Relaxed crystal structures

SrGaSnH (P3m1), relaxed in PBE:
{"group": "P3m1", "cell": {"a": 4.485, "c": 5.183}, "sites": [["Sr", "1a", 0, 0, 0], ["Ga", "1b", "1/3", "2/3", 0.3989], ["Sn", "1c", "2/3", "1/3", 0.5471], ["H", "1b", "1/3", "2/3", 0.0617]]}

SrHgPb (P63mc), relaxed in PBE:
{"group": "P6_3mc", "cell": {"a": 5.125, "c": 8.342}, "sites": [["Sr", "2a", 0, 0, 0], ["Hg", "2b", "1/3", "2/3", 0.3094], ["Pb", "2b", "1/3", "2/3", 0.7147]]}

Sr3Pb5 (Cmcm), no spin, relaxed in PBE:
{"group": "Cmcm", "cell": {"a": 11.054, "b": 8.829, "c": 11.318}, "sites": [["Sr", "4c", 0, 0.6216, 0.25], ["Sr", "8e", 0.2083, 0, 0], ["Pb", "4c", 0, 0.0252, 0.25], ["Pb", "8f", 0, 0.3007, 0.4517], ["Pb", "8g", 0.2105, 0.2852, 0.25]]}

SrPtBiH (P3m1), relaxed in PBE:
{"group": "P3m1", "cell": {"a": 4.731, "c": 4.628}, "sites": [["Sr", "1a", 0, 0, 0], ["Pt", "1b", "1/3", "2/3", 0.4164], ["Bi", "1c", "2/3", "1/3", 0.5171], ["H", "1b", "1/3", "2/3", 0.0642]]}

SrWO2N (Imma), relaxed in PBE:
{"group": "Imma", "cell": {"a": 5.663, "b": 7.963, "c": 5.681}, "sites": [["Sr", "4b", 0, 0, 0.5], ["W", "4e", 0, 0.25, 0.0195], ["N", "4c", 0.25, 0.25, 0.25], ["O", "4d", 0.25, 0.25, 0.75], ["O", "4a", 0, 0, 0]]}

SrPtGe3 (I4mm), relaxed in PBE:
{"group": "I4mm", "cell": {"a": 4.543, "c": 10.26}, "sites": [["Sr", "2a", 0, 0, 0], ["Pt", "2a", 0, 0, 0.6457], ["Ge", "2a", 0, 0, 0.4027], ["Ge", "4b", 0, 0.5, 0.2558]]}

SrCdSn (P63mc), relaxed in PBE:
{"group": "P6_3mc", "cell": {"a": 5.024, "c": 8.188}, "sites": [["Sr", "2a", 0, 0, 0], ["Cd", "2b", "1/3", "2/3", 0.2948], ["Sn", "2b", "1/3", "2/3", 0.7096]]}

SrCdSn (P-62m), relaxed in PBE:
{"group": "P-62m", "cell": {"a": 7.948, "c": 4.911}, "sites": [["Sr", "3g", 0.5742, 0, 0.5], ["Cd", "3f", 0.2502, 0, 0], ["Sn", "2c", "1/3", "2/3", 0], ["Sn", "1b", 0, 0, 0.5]]}
